Relaxed crystal structures

MgVSiO4 (Imma), relaxed in HSE06:
{"group": "Imma", "cell": {"a": 5.861, "b": 5.622, "c": 8.201}, "sites": [["Mg", "4c", 0.25, 0.25, 0.25], ["Si", "4e", 0, 0.25, 0.6264], ["V", "4a", 0, 0, 0], ["O", "8h", 0, -0.0102, 0.2568], ["O", "8i", 0.2709, 0.25, -0.0092]]}

AlVBO4 (Imma), relaxed in r2SCAN:
{"group": "Imma", "cell": {"a": 5.605, "b": 5.193, "c": 7.744}, "sites": [["Al", "4c", 0.25, 0.25, 0.25], ["B", "4e", 0, 0.25, 0.6131], ["V", "4a", 0, 0, 0], ["O", "8h", 0, -0.0058, 0.2639], ["O", "8i", 0.2839, 0.25, -0.0058]]}

MgVSiO4 (P4122), relaxed in r2SCAN:
{"group": "P4_122", "cell": {"a": 5.767, "c": 8.113}, "sites": [["V", "4a", 0, 0.237, 0], ["Mg", "4b", 0.5, 0.2439, 0], ["Si", "4c", 0.2586, 0.2586, 0.375], ["O", "8d", 0.0228, 0.256, 0.2597], ["O", "8d", 0.4922, 0.2538, 0.256]]}
